Relaxed surfaces of SrBiSn2 (P4/mmm)

Miller indices refer to the conventional cell with roughly a = 4.8 Å, c = 5.0 Å. A slab's termination, or an adsorbate's site, needn't be the most stable one. Unless it was free, the lattice is the bulk crystal's, which may come from another functional.

A (111) slab (6 Bi, 12 Sn and 6 Sr atoms), relaxed in r2SCAN+rVV10:
24
Lattice="6.8016 0 0 3.4008 6.1116 0 0 0 29.5282" pbc="T T F"
Bi 6.802 5.955 7.244
Sr 3.401 5.705 7.68
Sn 1.937 2.456 7.852
Sn 4.864 2.456 7.852
Sr 6.802 4.173 10.272
Bi 3.401 3.916 10.509
Sn 1.545 0.989 10.619
Sn 5.257 0.989 10.619
Bi 6.802 2.334 13.213
Sn 5.247 5.283 13.332
Sn 8.356 5.283 13.332
Sr 3.401 2.317 13.438
Sr 6.802 0.445 16.09
Sn 5.247 3.59 16.196
Sn 8.356 3.59 16.196
Bi 3.401 0.427 16.315
Sn 1.856 1.772 18.909
Sn 4.946 1.772 18.909
Bi 3.401 4.957 19.019
Sr 6.802 4.7 19.256
Sn 1.464 0.305 21.676
Sn 5.338 0.305 21.676
Sr 3.401 3.168 21.848
Bi 6.802 2.918 22.284

A (101) slab (10 Bi, 20 Sn and 10 Sr atoms), relaxed in r2SCAN+rVV10 with the first 20 atoms held:
40
Lattice="6.994 0 0 0 9.6188 0 0 0 32.8593" pbc="T T F"
Sr 0.38 0 12.938
Sn 3.877 0 12.938
Sr 0.38 4.809 12.938
Sn 3.877 4.809 12.938
Sn 2.223 2.405 14.684
Bi 5.72 2.405 14.684
Sn 2.223 7.214 14.684
Bi 5.72 7.214 14.684
Sn 0.569 0 16.43
Sr 4.067 0 16.43
Sn 0.569 4.809 16.43
Sr 4.067 4.809 16.43
Bi 2.413 2.405 18.176
Sn 5.91 2.405 18.176
Bi 2.413 7.214 18.176
Sn 5.91 7.214 18.176
Sr 0.759 0 19.922
Sn 4.256 0 19.922
Sr 0.759 4.809 19.922
Sn 4.256 4.809 19.922
Bi 5.634 7.214 7.562
Sn 1.536 7.214 8.209
Sn 0.176 0.212 9.121
Sn 0.176 4.598 9.121
Sr 3.762 4.843 9.407
Sr 3.762 9.586 9.407
Sn 6.225 7.214 10.559
Bi 1.958 2.405 11.04
Sn 5.541 2.405 11.088
Bi 2.437 7.214 11.434
Bi 5.696 2.405 21.425
Sn 2.592 7.214 21.771
Bi 6.175 7.214 21.819
Sn 1.908 2.405 22.301
Sr 4.371 0.033 23.452
Sr 4.371 4.776 23.452
Sn 0.963 5.021 23.738
Sn 0.963 9.407 23.738
Sn 6.597 2.405 24.65
Bi 2.499 2.405 25.297

A (110) slab (10 Bi, 20 Sn and 10 Sr atoms), relaxed in r2SCAN+rVV10:
40
Lattice="6.8016 0 0 0 10.156 0 0 0 32.4039" pbc="T T F"
Sn 1.967 7.617 8.468
Sn 4.834 7.617 8.468
Bi 3.401 0.267 9.07
Bi 3.401 4.811 9.07
Sr 0 0.077 9.357
Sr 0 5.001 9.357
Sn 1.793 2.539 11.023
Sn 5.008 2.539 11.023
Sn 1.457 7.617 11.443
Sn 5.345 7.617 11.443
Bi 0 0.094 12.74
Bi 0 4.984 12.74
Sr 3.401 5.116 12.713
Sr 3.401 10.118 12.713
Sn 1.706 2.539 14.394
Sn 5.095 2.539 14.394
Sn 1.856 7.617 14.684
Sn 4.945 7.617 14.684
Sr 0 0 16.202
Bi 3.401 0 16.202
Sr 0 5.078 16.202
Bi 3.401 5.078 16.202
Sn 1.856 2.539 17.72
Sn 4.945 2.539 17.72
Sn 1.706 7.617 18.01
Sn 5.095 7.617 18.01
Sr 3.401 0.038 19.69
Sr 3.401 5.04 19.69
Bi 0 5.172 19.664
Bi 0 10.062 19.664
Sn 1.457 2.539 20.961
Sn 5.345 2.539 20.961
Sn 1.793 7.617 21.38
Sn 5.008 7.617 21.38
Sr 0 5.155 23.047
Sr 0 10.079 23.047
Bi 3.401 5.345 23.334
Bi 3.401 9.889 23.334
Sn 1.967 2.539 23.936
Sn 4.834 2.539 23.936

A (221) slab (14 Bi, 28 Sn and 14 Sr atoms), relaxed in r2SCAN+rVV10 with the first 20 atoms held:
56
Lattice="11.2372 0 0 -4.1168 12.9652 0 0 0 26.6867" pbc="T T F"
Bi 8.15 2.588 11.731
Sr 7.12 5.829 11.731
Bi 6.091 9.07 11.731
Sr 5.062 12.312 11.731
Sn 5.855 0.075 12.537
Sn 4.826 3.316 12.537
Sn 3.796 6.558 12.537
Sn 2.767 9.799 12.537
Sr 2.531 0.804 13.343
Bi 1.502 4.045 13.343
Sr 0.473 7.286 13.343
Bi -0.557 10.528 13.343
Sn 10.444 1.532 14.15
Sn 9.415 4.774 14.15
Sn 8.386 8.015 14.15
Sn 7.357 11.256 14.15
Sr 7.12 2.261 14.956
Bi 6.091 5.502 14.956
Sr 5.062 8.744 14.956
Bi 4.033 11.985 14.956
Sn -0.625 8.149 7.861
Sn -2.225 12.137 8.217
Bi 5.972 12.363 8.295
Bi 8.625 6 8.415
Sr 7.191 9.153 8.524
Sr 9.21 2.663 8.553
Sn 3.735 9.833 9.449
Sn 5.926 3.333 9.451
Sn 4.699 6.992 9.532
Sn 6.8 0.435 9.572
Bi 1.604 7.445 9.924
Bi 3.821 1.086 10.003
Sr 0.451 10.688 10.014
Sr 2.547 4.208 10.108
Sn 0.539 1.149 10.182
Sn -1.699 7.904 10.685
Sn -0.788 4.945 10.849
Sn -2.845 11.324 11.059
Sn 3.729 3.404 15.53
Sn 1.777 9.499 15.819
Sn 2.586 6.554 15.962
Sn 4.599 0.505 16.335
Sr 0.457 3.829 16.65
Sr -1.494 10.374 16.642
Bi 1.224 0.499 16.656
Bi -0.695 7.054 16.672
Sn 9.499 1.09 17.134
Sn 8.418 4.785 17.199
Sn 7.474 7.669 17.159
Sn 6.321 11.129 17.263
Sr 5.048 5.318 18.117
Bi 3.666 8.394 18.114
Sr 3.015 11.675 18.164
Bi 6.238 1.993 18.513
Sn 3.142 2.429 18.544
Sn -0.107 12.773 19.162
